Relaxed structures from a DFT study of these cases:
- C on O's site with added H near the interface of amorphous SiO2 on amorphous InGaZnO4 (model 2)
- C on O's site near the interface of amorphous SiO2 on amorphous InGaZnO4 (model 2)

They can include metastable forms and reference structures, such as a clean host or a free molecule. Learned potentials proposed many of the starting structures, and made any amorphous part.

A periodic cell (CGa20HIn20O149Si35Zn20, charge +2, net moment 1 μB), relaxed in r2SCAN:
246
Lattice="11 0 0 0 11 0 0 0 26.7144" pbc="T T T"
In 8.376 5.782 0.07
In 0.019 9.04 0.094
Zn 9.018 1.192 0.223
O 6.986 1.469 0.161
O 3.539 9.061 0.178
O 7.236 3.962 0.546
Zn 10.726 3.539 0.597
O 6.698 6.913 0.756
Zn 5.881 0.176 0.93
O 6.786 9.49 0.92
O 9.73 10.581 1.036
Ga 2.558 10.525 1.111
Zn 2.68 7.564 1.244
O 9.75 7.854 1.333
Zn 2.346 2.552 1.691
O 3.948 6.216 1.692
O 4.239 0.066 1.8
O 9.558 2.42 1.804
O 1.453 9.19 1.83
O 1.021 4.083 2.005
O 9.077 5.345 2.078
O 1.621 0.851 2.178
Zn 10.711 6.553 2.336
In 8.453 9.206 2.279
Zn 10.565 0.726 2.462
In 7.889 3.437 2.565
In 5.709 6.639 2.587
O 1.484 6.835 2.947
O 3.463 3.283 3.021
In 2.814 5.228 3.168
O 6.605 2.002 3.367
Ga 4.59 10.238 3.442
O 7.454 7.628 3.463
O 8.992 10.812 3.525
O 6.752 5.055 3.633
Ga 1.638 8.586 3.634
O 3.552 8.738 3.708
In 0.05 3.576 3.76
Ga 8.491 5.981 3.815
O 6.398 10.169 3.762
Zn 4.809 2.37 3.988
O 0.138 1.599 4.233
Zn 1.93 0.825 4.269
Ga 7.318 0.672 4.446
O 9.141 4.052 4.374
O 4.431 6.223 4.422
O 10.057 6.743 4.412
O 3.882 0.59 4.483
O 0.909 9.996 4.631
O 1.528 4.62 5.057
Zn 6.896 8.65 5.127
Zn 10.075 0.007 5.166
Ga 5.735 5.116 5.309
Ga 3.731 7.687 5.448
O 1.808 7.766 5.543
O 8.64 1.276 5.633
O 4.588 3.599 5.6
O 5.043 8.982 5.972
Ga 2.765 3.573 6.07
In 0.266 6.317 6.059
O 6.656 6.721 6.124
O 8.357 9.544 6.077
O 6.189 0.935 6.212
O 2.339 1.756 6.214
In 9.01 3.213 6.35
O 7.05 4.211 6.387
In 4.314 0.03 6.491
Ga 1.109 9.442 6.466
O 10.972 10.925 6.925
O 3.973 6.652 7.045
O 9.563 5.286 7.059
Zn 6.111 2.684 7.214
Zn 7.847 0.365 7.3
O 10.867 2.964 7.314
Ga 7.753 5.78 7.292
O 2.696 9.868 7.27
Ga 0.885 1.449 7.371
Zn 5.57 7.705 7.492
O 10.893 8.291 7.461
Ga 9.088 8.834 7.573
O 2.781 4.044 7.838
O 8.02 2.249 8.082
O 1.085 6.077 8.157
Ga 2.964 5.856 8.323
O 8.281 7.376 8.359
Zn 10.959 4.486 8.477
O 4.443 0.58 8.565
Zn 3.332 2.458 8.837
O 8.372 10.1 8.785
O 1.652 1.409 9.043
O 5.384 3.046 8.96
O 7.119 5.293 9.036
O 5.442 8.693 9.055
Ga 0.671 7.761 9.223
In 3.574 9.678 9.159
O 2.57 7.76 9.617
Ga 8.6 2.667 9.756
O 4.057 5.655 9.839
Ga 8.678 6.14 9.788
Ga 5.612 4.627 9.874
O 9.487 4.364 9.98
Zn 9.822 10.565 10.04
O 9.964 1.497 10.127
O 0.42 9.47 10.071
O 10.419 6.865 10.291
In 7.061 8.916 10.287
In 5.292 1.315 10.388
Ga 0.692 2.016 10.472
O 1.125 3.829 10.731
O 3.683 2.578 10.822
O 7.34 2.106 11.035
Ga 3.668 7.073 11.137
O 3.497 10.562 11.051
O 7.929 7.092 11.194
O 6.104 10.585 11.31
Zn 10.84 5.118 11.375
O 8.73 9.695 11.55
Ga 2.813 3.942 11.59
O 5.853 4.714 11.711
In 1.573 10.053 11.701
O 5.318 7.81 11.819
O 0.903 1.046 11.999
O 2.944 5.704 12.256
In 9.646 7.906 12.331
In 7.646 0.389 12.42
O 2.752 8.301 12.376
Zn 6.858 3.329 12.585
In 6.685 6.354 12.747
In 4.49 9.622 12.693
O 10.832 6.229 12.902
O 8.132 4.613 13.329
Zn 1.505 7.059 13.256
O 0.293 9.022 13.285
O 6.131 1.799 13.436
O 2.649 3.399 13.354
O 10.524 3.404 13.741
O 8.982 0.836 13.815
In 1.393 1.742 13.845
H 0.174 4.125 13.813
O 2.284 10.645 13.832
O 8.193 7.426 13.895
O 5.545 10.469 14.222
In 3.474 5.039 14.276
O 5.278 6.194 14.389
Si 9.148 4.076 14.476
Si 1.05 9.832 14.501
Si 5.571 1.002 14.747
O 0.084 0.017 15.048
Si 9.449 0.032 15.11
O 2.159 6.44 15.134
O 4.109 1.547 15.224
O 8.838 9.547 15.152
O 8.293 3.051 15.382
Si 8.128 8.127 15.363
O 3.99 8.21 15.588
O 1.67 2.523 15.674
Si 5.273 7.228 15.682
O 6.558 8.161 15.747
O 1.413 8.861 15.717
C 9.845 5.158 15.767
O 6.543 1.243 16.036
Si 2.506 7.736 16.084
Si 3.169 2.443 16.184
O 3.905 3.991 16.178
O 9.093 0.782 16.482
Si 7.948 1.913 16.489
O 8.843 7.423 16.622
O 5.091 6.238 16.944
Si 9.371 6.044 17.291
Si 4.661 4.771 17.456
O 3.137 1.986 17.708
O 2.518 7.563 17.67
O 5.934 3.931 17.89
O 8.022 2.539 17.967
O 8.196 5.216 18.035
O 10.522 6.376 18.352
O 0.724 0.855 18.467
Si 7.41 3.902 18.566
O 3.632 4.873 18.663
Si 2.002 1.829 18.852
Si 2.611 7.98 19.242
O 1.407 3.26 19.31
O 9.863 9.826 19.351
O 3.008 9.524 19.475
Si 10.844 0.114 19.633
Si 10.903 6.656 19.908
O 1.204 7.599 19.915
O 2.888 1.14 20.02
O 3.721 7.099 19.994
O 7.388 3.849 20.17
Si 3.833 5.506 20.157
O 9.914 1.203 20.416
O 0.163 5.215 20.615
Si 2.562 10.654 20.564
Si 1.299 4.056 20.721
O 5.306 5.273 20.693
O 9.761 7.523 20.66
Si 9.313 9.075 20.729
O 0.965 10.561 20.675
O 2.7 4.808 21.063
O 7.717 9.121 21.055
Si 6.508 4.476 21.388
O 1.038 2.918 21.838
Si 9.382 0.685 21.869
O 9.834 10.084 21.942
O 7.761 0.614 21.989
O 3.192 10.503 22.013
O 7.366 5.512 22.248
O 5.849 3.301 22.271
Si 7.238 10.081 22.302
O 5.65 9.924 22.381
O 10.033 1.631 22.999
Si 4.389 10.653 23.06
Si 0.483 2.326 23.223
O 4.844 1.155 23.414
O 9.625 5.016 23.423
O 8.824 7.441 23.417
Si 8.265 5.911 23.527
Si 5.288 2.679 23.63
O 7.83 9.777 23.792
O 1.387 1.247 24.053
O 3.938 3.418 24.206
O 0.51 3.533 24.285
O 0.931 6.065 24.299
Si 8.863 8.7 24.431
O 3.88 9.965 24.424
Si 10.784 4.94 24.518
O 6.447 2.855 24.765
O 3.215 7.381 24.829
O 7.532 5.649 24.916
O 10.293 9.232 24.9
Si 2.052 6.409 25.411
Si 4.003 8.688 25.39
O 5.585 8.346 25.459
Si 1.205 1.282 25.672
Si 3.452 3.56 25.736
O 8.169 8.179 25.837
O 2.733 4.991 25.948
O 10.23 4.953 26.068
O 10.783 1.843 26.214
O 2.376 2.384 26.282
O 1.53 10.825 26.291
Si 6.355 2.928 26.379
O 1.3 7.179 26.623
Si 6.73 8.257 26.56
O 4.75 3.201 26.693

A periodic cell (CGa20HIn20O149Si35Zn20, charge +2, net moment 1 μB), relaxed in r2SCAN:
246
Lattice="11 0 0 0 11 0 0 0 26.7144" pbc="T T T"
In 0.018 9.004 0.031
O 7.033 1.469 0.14
In 8.434 5.826 0.094
O 3.532 9.029 0.136
Zn 9.071 1.131 0.202
O 7.274 3.972 0.539
Zn 10.757 3.509 0.559
O 6.715 6.922 0.748
O 6.782 9.489 0.912
Zn 5.919 0.206 0.961
O 9.763 10.506 0.976
Ga 2.567 10.494 1.07
Zn 2.688 7.532 1.214
O 9.739 7.745 1.241
Zn 2.397 2.516 1.671
O 3.954 6.205 1.725
O 4.256 0.003 1.783
O 9.604 2.396 1.81
O 1.464 9.145 1.799
O 1.057 4.043 1.979
O 1.65 0.819 2.137
O 9.093 5.295 2.098
In 8.486 9.155 2.214
Zn 10.707 6.518 2.339
Zn 10.59 0.648 2.409
In 7.892 3.391 2.539
In 5.727 6.615 2.592
O 3.5 3.255 3.021
O 1.471 6.791 2.964
In 2.809 5.185 3.172
O 6.608 1.924 3.304
Ga 4.562 10.18 3.431
O 7.465 7.581 3.46
O 8.929 10.711 3.514
O 6.743 5.012 3.646
Ga 1.637 8.545 3.609
In 0.005 3.47 3.667
O 3.53 8.677 3.748
Ga 8.491 5.927 3.82
O 6.346 10.092 3.806
Zn 4.829 2.304 3.992
Zn 1.918 0.741 4.22
O 0.15 1.528 4.244
Ga 7.366 0.582 4.356
O 9.134 3.991 4.365
O 10.037 6.715 4.431
O 3.856 0.545 4.462
O 4.416 6.167 4.485
O 0.935 9.908 4.647
O 1.497 4.538 5.044
Zn 6.893 8.599 5.139
Zn 10.08 10.96 5.11
Ga 5.748 5.068 5.329
Ga 3.695 7.617 5.502
O 8.61 1.217 5.608
O 4.591 3.539 5.625
O 1.768 7.661 5.622
Ga 2.747 3.488 6.026
In 0.251 6.193 6.038
O 5.009 8.899 6.011
O 6.138 0.899 6.202
O 6.665 6.694 6.179
O 8.319 9.454 6.171
O 2.341 1.681 6.257
In 8.995 3.12 6.332
O 7.064 4.187 6.419
Ga 1.097 9.347 6.504
In 4.297 10.971 6.464
O 10.922 10.812 6.912
O 9.606 5.157 7.027
Zn 7.787 0.27 7.224
Zn 6.071 2.641 7.189
O 3.903 6.603 7.168
Ga 0.838 1.333 7.337
Ga 7.814 5.751 7.3
O 2.686 9.833 7.275
O 10.809 2.837 7.394
Zn 5.543 7.64 7.52
Ga 9.144 8.808 7.641
O 10.956 8.285 7.675
O 2.67 3.96 7.807
O 7.943 2.158 8.07
Ga 2.867 5.721 8.354
O 1.005 6.009 8.39
O 8.576 7.215 8.381
Zn 10.944 4.363 8.538
O 4.427 0.604 8.556
Zn 3.242 2.333 8.732
O 8.289 10.035 8.818
O 5.35 3.131 8.932
O 1.602 1.187 9.023
O 6.976 5.459 9.028
O 5.347 8.668 9.056
In 3.529 9.722 9.168
Ga 0.562 7.606 9.437
Ga 8.518 2.615 9.718
Ga 5.515 4.708 9.844
O 2.411 7.91 9.83
Ga 8.588 6.105 9.891
O 9.325 4.335 9.998
O 3.788 5.531 10.008
O 9.936 1.519 10.091
Zn 9.634 10.649 10.102
In 5.254 1.462 10.346
In 6.89 9.081 10.303
Ga 0.705 1.941 10.409
O 10.949 9.187 10.476
O 1.042 3.777 10.627
O 3.531 2.574 10.701
O 10.451 6.599 10.866
O 7.281 2.164 11.048
O 7.841 7.28 11.102
O 3.327 10.533 11.06
Ga 3.459 7.173 11.276
O 5.901 10.714 11.31
Ga 2.779 4.079 11.399
Zn 10.585 4.667 11.594
O 8.484 9.906 11.604
O 5.829 4.85 11.674
In 1.463 10 11.711
O 5.16 7.915 11.848
O 0.797 1.009 11.977
In 9.593 8.207 12.134
O 2.597 5.804 12.312
Zn 6.903 3.493 12.51
In 7.4 0.474 12.55
O 2.656 8.346 12.589
In 6.619 6.527 12.674
In 4.335 9.765 12.782
O 2.841 3.403 13.168
O 10.519 3.595 13.285
O 8.158 4.757 13.328
O 6.037 2.076 13.42
O 0.247 8.963 13.384
Zn 1.402 7.111 13.544
In 1.305 2.001 13.669
O 8.239 7.549 13.699
O 8.895 0.931 13.81
O 2.283 10.703 13.794
O 5.671 10.694 14.12
In 3.465 5.052 14.202
Si 9.322 4.124 14.27
O 5.249 6.247 14.314
O 10.704 6.367 14.472
Si 1.068 9.904 14.506
Si 5.585 1.22 14.722
O 0.074 0.097 14.969
Si 9.439 0.099 15.055
O 8.859 9.606 15.089
O 4.095 1.571 15.237
Si 8.186 8.166 15.207
O 2.317 6.489 15.257
O 8.684 3.206 15.425
C 10.444 5.417 15.39
O 1.686 2.732 15.509
O 4.07 8.355 15.542
H 0.278 4.717 15.566
Si 5.296 7.292 15.595
O 6.612 8.183 15.577
O 1.483 8.939 15.719
O 6.621 1.548 15.931
Si 3.148 2.536 16.113
O 3.96 4.04 16.133
Si 2.618 7.855 16.113
Si 8.081 2.051 16.431
O 8.88 7.386 16.417
O 9.096 0.808 16.453
O 5.1 6.331 16.873
Si 9.558 6.062 17.026
Si 4.717 4.852 17.396
O 3.041 2.032 17.609
O 2.659 7.715 17.693
O 6.048 4.096 17.811
O 8.439 5.152 17.753
O 8.074 2.588 17.94
O 10.643 6.439 18.157
O 0.703 0.859 18.405
Si 7.532 4.008 18.467
O 3.687 4.909 18.608
Si 1.959 1.854 18.788
O 1.353 3.279 19.238
Si 2.67 8.034 19.285
O 9.874 9.837 19.276
Si 10.843 0.123 19.586
O 3.09 9.557 19.576
Si 10.925 6.689 19.755
O 2.882 1.195 19.941
O 1.218 7.642 19.852
O 3.733 7.093 20.029
O 7.491 4.052 20.072
Si 3.838 5.494 20.132
O 9.907 1.206 20.366
O 0.146 5.25 20.476
O 9.738 7.516 20.485
Si 1.255 4.073 20.65
Si 9.301 9.068 20.635
O 0.981 10.605 20.631
Si 2.579 10.737 20.572
O 5.287 5.218 20.7
O 2.671 4.793 20.988
O 7.709 9.108 20.976
Si 6.562 4.497 21.345
Si 9.379 0.663 21.814
O 0.976 2.952 21.78
O 7.759 0.595 21.912
O 9.834 10.06 21.856
O 3.196 10.694 22.032
O 5.987 3.251 22.207
Si 7.228 10.065 22.229
O 7.348 5.538 22.261
O 5.635 9.915 22.299
O 10.032 1.595 22.953
Si 4.432 10.684 23.047
Si 0.469 2.32 23.176
O 4.993 1.138 23.45
O 9.625 5.021 23.403
O 8.825 7.45 23.374
Si 8.272 5.926 23.529
Si 5.409 2.681 23.593
O 7.828 9.775 23.717
O 1.395 1.251 23.995
O 4.038 3.411 24.144
O 0.491 3.514 24.248
O 0.949 6.037 24.261
Si 8.864 8.713 24.385
O 3.906 9.956 24.382
Si 10.786 4.929 24.495
O 6.551 2.897 24.738
O 3.222 7.377 24.766
O 10.306 9.221 24.833
O 7.576 5.684 24.938
Si 4.01 8.675 25.349
Si 2.081 6.386 25.36
O 5.588 8.325 25.436
Si 1.244 1.272 25.623
Si 3.514 3.54 25.67
O 8.162 8.232 25.8
O 2.794 4.974 25.875
O 10.254 4.938 26.052
O 10.824 1.824 26.19
O 2.428 2.371 26.214
O 1.57 10.812 26.233
Si 6.418 2.935 26.353
Si 6.731 8.264 26.541
O 4.804 3.184 26.64
O 1.33 7.141 26.583

A periodic cell (CGa20HIn20O149Si35Zn20, charge +3), relaxed in r2SCAN:
246
Lattice="11 0 0 0 11 0 0 0 26.7144" pbc="T T T"
In 8.383 5.785 0.082
In 0.008 9.037 0.071
Zn 9.022 1.181 0.213
O 6.994 1.474 0.17
O 3.513 9.019 0.165
Zn 10.74 3.528 0.587
O 7.23 3.966 0.56
O 6.696 6.909 0.767
Zn 5.881 0.171 0.901
O 6.779 9.482 0.913
O 9.737 10.572 1.045
Ga 2.568 10.493 1.103
Zn 2.66 7.535 1.236
O 9.743 7.853 1.326
Zn 2.361 2.525 1.685
O 3.948 6.208 1.712
O 4.251 0.025 1.793
O 9.575 2.412 1.812
O 1.458 9.169 1.839
O 1.048 4.053 1.998
O 9.105 5.343 2.082
O 1.647 0.821 2.2
Zn 10.716 6.575 2.344
In 8.438 9.204 2.279
Zn 10.558 0.712 2.464
In 7.898 3.428 2.561
In 5.72 6.629 2.602
O 1.5 6.828 2.937
O 3.458 3.242 3.05
In 2.822 5.203 3.176
O 6.632 1.987 3.379
Ga 4.62 10.205 3.436
O 7.474 7.611 3.47
O 9.007 10.801 3.538
O 6.773 5.047 3.643
Ga 1.674 8.574 3.65
In 0.06 3.558 3.748
O 3.583 8.707 3.723
Ga 8.517 5.968 3.823
O 6.427 10.144 3.771
Zn 4.834 2.339 3.994
O 0.151 1.57 4.221
Zn 1.96 0.822 4.284
Ga 7.359 0.653 4.442
O 9.156 4.031 4.367
O 10.087 6.729 4.418
O 3.915 0.554 4.492
O 4.452 6.191 4.454
O 0.95 9.977 4.657
O 1.547 4.619 5.04
Zn 6.948 8.623 5.15
Zn 10.092 10.934 5.173
Ga 5.779 5.103 5.329
Ga 3.761 7.65 5.482
O 4.631 3.57 5.611
O 1.841 7.738 5.563
O 8.69 1.25 5.653
Ga 2.79 3.568 6.035
O 5.082 8.942 5.983
O 2.326 1.76 6.144
In 0.281 6.309 6.093
O 8.438 9.507 6.072
O 6.241 0.924 6.197
O 6.7 6.722 6.155
In 9.041 3.208 6.35
O 7.09 4.22 6.41
Ga 1.168 9.418 6.501
In 4.393 10.976 6.493
O 10.998 10.895 6.922
O 9.612 5.248 7.035
O 3.994 6.625 7.11
Zn 6.131 2.683 7.201
Zn 7.882 0.364 7.306
Ga 0.901 1.433 7.335
O 10.893 2.947 7.316
Ga 7.822 5.791 7.314
O 2.754 9.873 7.288
Zn 5.599 7.678 7.524
O 10.975 8.291 7.53
Ga 9.171 8.846 7.593
O 2.793 4.018 7.808
O 8 2.256 8.086
O 1.088 6.069 8.234
Ga 2.959 5.816 8.364
O 8.476 7.331 8.362
Zn 0.025 4.437 8.521
O 4.527 0.624 8.551
Zn 3.395 2.422 8.768
O 8.393 10.109 8.769
O 5.425 3.118 8.95
O 1.735 1.342 8.974
O 5.474 8.731 9.04
O 7.094 5.41 9.051
In 3.617 9.729 9.195
Ga 0.682 7.731 9.333
O 2.589 7.796 9.646
Ga 8.631 2.683 9.756
Ga 5.633 4.694 9.902
Ga 8.705 6.171 9.855
O 10.055 1.552 9.97
O 9.478 4.398 9.958
O 3.927 5.53 9.973
Zn 9.805 10.649 10.065
O 0.313 9.415 10.189
In 7.047 9.055 10.296
In 5.371 1.419 10.405
Ga 0.788 2.031 10.373
O 1.215 3.86 10.535
O 10.514 6.798 10.561
O 3.69 2.593 10.73
O 7.408 2.181 11.067
O 7.915 7.238 11.145
O 3.458 10.579 11.065
Ga 3.555 7.166 11.221
O 6.062 10.673 11.307
Ga 2.92 4.097 11.416
Zn 10.863 4.944 11.441
O 8.695 9.855 11.549
O 5.886 4.789 11.728
In 1.54 10.111 11.73
O 0.882 1.118 11.947
O 5.211 7.906 11.861
O 2.724 5.806 12.265
In 9.61 8.076 12.3
O 2.652 8.347 12.432
In 7.531 0.422 12.555
Zn 7.085 3.501 12.613
In 6.646 6.511 12.713
In 4.368 9.734 12.819
O 10.657 3.745 13.108
O 2.871 3.427 13.181
O 8.255 4.944 13.2
O 10.541 6.274 13.315
O 0.264 9.033 13.348
O 6.148 2.046 13.403
Zn 1.386 7.124 13.379
In 1.152 2.228 13.617
O 8.053 7.813 13.766
O 2.344 10.633 13.774
O 8.939 0.839 13.889
Si 9.752 4.89 13.877
O 5.704 10.684 14.135
In 3.484 5.084 14.223
O 5.313 6.219 14.396
Si 1.094 9.92 14.507
Si 5.644 1.224 14.719
O 0.11 0.084 15.035
O 2.183 6.495 15.129
Si 9.482 0.105 15.2
O 4.153 1.604 15.225
Si 8.155 8.191 15.347
O 1.643 2.67 15.494
O 8.869 9.627 15.457
O 8.448 3.509 15.641
O 4.062 8.243 15.562
C 9.587 4.401 15.744
Si 5.317 7.219 15.719
O 1.488 8.941 15.717
O 6.682 1.553 15.934
O 6.629 8.111 15.887
H 10.483 3.835 16.039
Si 3.109 2.482 16.085
Si 2.564 7.798 16.067
O 3.834 4.029 16.16
O 9.003 7.124 16.202
O 9.209 1.029 16.489
Si 8.065 2.158 16.526
O 5.055 6.22 16.956
Si 9.254 5.785 17.08
Si 4.57 4.769 17.468
O 2.963 1.952 17.575
O 2.597 7.579 17.64
O 7.962 5.291 17.921
O 5.794 3.877 17.954
O 8.01 2.626 18.064
O 10.407 6.128 18.16
O 0.627 0.785 18.419
Si 7.286 3.968 18.585
O 3.527 4.895 18.663
Si 1.898 1.776 18.772
O 1.297 3.197 19.248
Si 2.508 7.946 19.222
O 9.794 9.773 19.298
O 2.92 9.475 19.506
Si 10.769 0.058 19.605
Si 10.762 6.543 19.707
O 1.021 7.546 19.679
O 2.825 1.104 19.917
O 3.522 7.057 20.09
O 7.325 3.984 20.184
Si 3.696 5.467 20.187
O 9.834 1.134 20.398
O 0.058 5.157 20.51
O 9.611 7.417 20.457
Si 2.497 10.652 20.545
Si 9.22 8.982 20.642
Si 1.174 3.984 20.662
O 0.898 10.554 20.666
O 5.162 5.259 20.758
O 7.63 9.041 21.011
O 2.574 4.707 21.053
Si 6.415 4.514 21.417
Si 9.328 0.58 21.844
O 0.899 2.849 21.785
O 9.759 9.965 21.879
O 7.707 0.534 21.96
O 3.142 10.589 21.999
O 5.837 3.276 22.277
O 7.251 5.554 22.298
O 5.579 9.875 22.349
Si 7.169 10.008 22.259
O 9.994 1.488 23.001
Si 4.348 10.64 23.045
Si 0.414 2.251 23.193
O 9.557 4.977 23.416
O 8.837 7.412 23.418
O 4.865 1.113 23.457
Si 8.222 5.905 23.532
Si 5.287 2.65 23.636
O 7.763 9.711 23.757
O 1.365 1.219 24.044
O 3.932 3.386 24.21
O 0.432 3.474 24.243
O 0.897 6.011 24.294
Si 8.835 8.689 24.41
O 3.829 9.918 24.395
Si 10.737 4.891 24.492
O 6.443 2.86 24.774
O 3.189 7.336 24.825
O 7.51 5.662 24.941
O 10.254 9.255 24.887
Si 2.018 6.369 25.401
Si 3.977 8.65 25.367
O 5.562 8.326 25.461
Si 1.199 1.261 25.661
Si 3.446 3.536 25.735
O 8.155 8.17 25.829
O 2.706 4.957 25.952
O 10.204 4.913 26.054
O 10.785 1.825 26.225
O 2.375 2.353 26.283
O 1.519 10.806 26.3
Si 6.352 2.932 26.386
O 1.274 7.155 26.615
Si 6.716 8.245 26.554
O 4.743 3.191 26.705

A periodic cell (CGa20HIn20O149Si35Zn20, charge -2, net moment 1 μB), relaxed in r2SCAN:
246
Lattice="11 0 0 0 11 0 0 0 26.7144" pbc="T T T"
O 7 1.478 0.138
In 8.4 5.872 0.129
In 0.013 9.023 0.066
O 3.491 9.051 0.146
Zn 9.013 1.127 0.218
O 7.223 4.005 0.518
Zn 10.687 3.519 0.619
O 6.691 7.013 0.743
O 6.825 9.608 0.947
O 9.763 10.521 0.982
Ga 2.562 10.527 1.109
O 9.716 7.744 1.23
Zn 2.657 7.562 1.262
Zn 6.077 0.394 1.429
Zn 2.324 2.542 1.745
O 3.944 6.223 1.67
O 4.242 0.025 1.808
O 9.501 2.381 1.751
O 1.431 9.178 1.805
O 0.992 4.049 2.009
O 1.612 0.838 2.145
O 9.052 5.305 2.093
In 8.505 9.179 2.265
Zn 10.545 0.72 2.438
Zn 10.677 6.521 2.371
In 7.86 3.411 2.554
In 5.699 6.649 2.586
O 3.588 3.33 2.879
O 1.468 6.818 2.913
O 6.549 1.833 3.16
In 2.827 5.221 3.178
O 7.462 7.603 3.454
Ga 4.511 10.204 3.465
O 8.904 10.787 3.522
O 6.709 5.016 3.616
Ga 1.589 8.564 3.637
O 3.496 8.699 3.688
O 6.322 10.147 3.743
In 0.042 3.612 3.822
Ga 8.461 5.939 3.85
Zn 4.785 2.338 3.975
O 0.124 1.618 4.218
Zn 1.881 0.804 4.269
Ga 7.322 0.617 4.426
O 9.085 4.037 4.381
O 4.415 6.225 4.414
O 10.046 6.71 4.407
O 3.826 0.593 4.476
O 0.877 9.994 4.608
Zn 10.056 0.079 5.133
O 1.561 4.619 5.054
Zn 6.859 8.636 5.108
Ga 5.705 5.104 5.315
Ga 3.686 7.678 5.452
O 1.766 7.76 5.531
O 8.598 1.338 5.608
O 4.563 3.577 5.557
O 4.997 8.982 5.948
Ga 2.76 3.574 6.108
In 0.23 6.3 6.111
O 6.63 6.708 6.114
O 8.272 9.553 6.089
O 6.153 0.942 6.173
O 2.325 1.761 6.25
In 9.009 3.231 6.404
O 7.006 4.202 6.408
In 4.274 0.046 6.492
Ga 1.053 9.453 6.457
O 10.941 10.945 6.922
O 3.955 6.64 7.029
O 9.518 5.286 7.133
Zn 6.113 2.655 7.247
O 2.655 9.861 7.247
Zn 7.836 0.367 7.263
Ga 7.701 5.772 7.327
Ga 0.864 1.453 7.397
O 10.865 2.992 7.404
O 10.844 8.285 7.438
Zn 5.541 7.724 7.482
Ga 9.028 8.815 7.561
O 2.802 4.066 7.87
O 8.018 2.239 8.107
O 1.059 6.069 8.19
Ga 2.954 5.897 8.353
O 8.177 7.391 8.371
O 4.411 0.589 8.559
Zn 10.984 4.48 8.651
Zn 3.332 2.461 8.846
O 8.36 10.113 8.768
O 5.392 3.023 8.998
O 1.651 1.394 9.066
O 7.161 5.228 9.079
O 5.394 8.705 9.055
Ga 0.654 7.779 9.219
In 3.513 9.688 9.151
O 2.57 7.721 9.563
Ga 8.587 2.675 9.781
O 4.125 5.692 9.818
Ga 8.705 6.146 9.809
Ga 5.627 4.604 9.915
O 0.517 9.543 10.012
Zn 9.854 10.541 9.969
O 9.475 4.356 10.134
O 9.941 1.479 10.158
O 10.329 7.03 10.251
In 7.052 8.918 10.255
In 5.242 1.282 10.422
Ga 0.678 1.975 10.489
O 3.66 2.604 10.834
O 1.038 3.793 10.804
O 3.508 10.592 11.045
O 7.347 2.131 11.079
Ga 3.687 7.076 11.104
O 7.887 7.093 11.19
O 6.113 10.572 11.332
O 8.769 9.712 11.499
Ga 2.739 3.918 11.617
In 1.579 10.094 11.723
O 5.848 4.711 11.764
Zn 10.573 4.649 11.869
O 5.295 7.814 11.86
O 0.894 1.065 12.061
O 2.945 5.695 12.221
In 9.665 7.911 12.242
O 2.719 8.275 12.298
In 7.708 0.398 12.355
Zn 6.881 3.346 12.638
In 4.45 9.634 12.709
In 6.689 6.38 12.758
O 10.779 6.25 12.876
Zn 1.462 7.037 13.135
O 0.299 9.035 13.311
O 2.611 3.419 13.404
O 6.189 1.775 13.464
O 10.297 3.314 13.47
O 8.069 4.673 13.488
In 0.999 2.06 13.841
O 2.401 10.538 13.802
O 8.907 0.648 13.916
O 8.175 7.541 13.859
In 3.495 5.091 14.213
O 5.525 10.435 14.258
O 5.293 6.236 14.427
Si 9.204 4.023 14.484
Si 1.123 9.853 14.479
Si 5.605 0.965 14.745
O 0.146 0.052 15.023
O 2.182 6.485 15.103
O 4.163 1.566 15.226
Si 9.512 10.934 15.186
O 8.327 3.021 15.444
Si 8.168 8.067 15.383
O 9.024 9.423 15.418
H 0.207 5.111 15.554
O 1.642 2.509 15.704
C 10.144 4.988 15.745
Si 5.306 7.255 15.718
O 4.022 8.238 15.664
O 6.6 8.179 15.81
O 1.437 8.913 15.756
O 6.584 1.155 16.048
Si 3.169 2.45 16.111
Si 2.513 7.761 16.061
O 3.901 4.011 16.153
O 9.166 0.749 16.533
Si 7.98 1.843 16.487
O 8.783 7.161 16.559
O 5.125 6.244 16.978
Si 9.458 5.845 17.196
Si 4.682 4.76 17.419
O 3.16 2.003 17.657
O 2.501 7.521 17.655
O 5.955 3.918 17.866
O 7.962 2.394 18.011
O 8.323 5.028 18.022
O 10.545 6.33 18.302
O 0.748 0.843 18.41
Si 7.423 3.806 18.55
O 3.667 4.841 18.652
Si 2.024 1.829 18.779
Si 2.603 7.95 19.209
O 1.409 3.243 19.276
O 9.885 9.815 19.294
O 3.015 9.495 19.442
Si 10.865 0.107 19.57
Si 10.898 6.629 19.846
O 2.907 1.129 19.949
O 1.196 7.583 19.897
O 3.71 7.077 19.981
Si 3.844 5.483 20.136
O 7.363 3.813 20.163
O 9.936 1.2 20.349
Si 2.582 10.651 20.508
O 0.166 5.198 20.584
O 9.756 7.509 20.597
O 0.984 10.56 20.621
Si 1.299 4.036 20.688
O 5.306 5.274 20.715
Si 9.323 9.065 20.669
O 2.702 4.784 21.033
O 7.727 9.124 20.997
Si 6.502 4.441 21.387
Si 9.392 0.683 21.798
O 1.039 2.896 21.802
O 7.768 0.617 21.885
O 9.849 10.085 21.868
O 3.229 10.526 21.948
O 5.823 3.257 22.244
Si 7.255 10.089 22.25
O 7.358 5.451 22.278
O 5.669 9.912 22.345
O 10.026 1.627 22.933
Si 4.4 10.632 23.035
Si 0.474 2.319 23.2
O 4.874 1.121 23.414
O 9.646 5.087 23.412
O 8.724 7.477 23.364
Si 8.255 5.926 23.544
Si 5.296 2.656 23.632
O 7.886 9.844 23.725
O 1.371 1.242 24.022
O 3.939 3.387 24.182
O 0.48 3.538 24.232
O 0.974 6.044 24.276
O 3.831 9.915 24.347
Si 8.859 8.722 24.402
Si 10.792 4.955 24.522
O 6.469 2.865 24.736
O 3.272 7.349 24.811
O 10.33 9.149 24.824
O 7.569 5.683 24.95
Si 2.09 6.397 25.399
Si 4.001 8.693 25.387
O 5.597 8.45 25.463
Si 1.205 1.277 25.66
Si 3.462 3.533 25.726
O 8.139 8.289 25.805
O 2.762 4.973 25.916
O 10.235 4.952 26.058
O 10.776 1.839 26.168
O 2.375 2.376 26.235
O 1.548 10.821 26.253
Si 6.384 2.93 26.367
O 4.77 3.183 26.649
O 1.322 7.172 26.582
Si 6.729 8.39 26.591
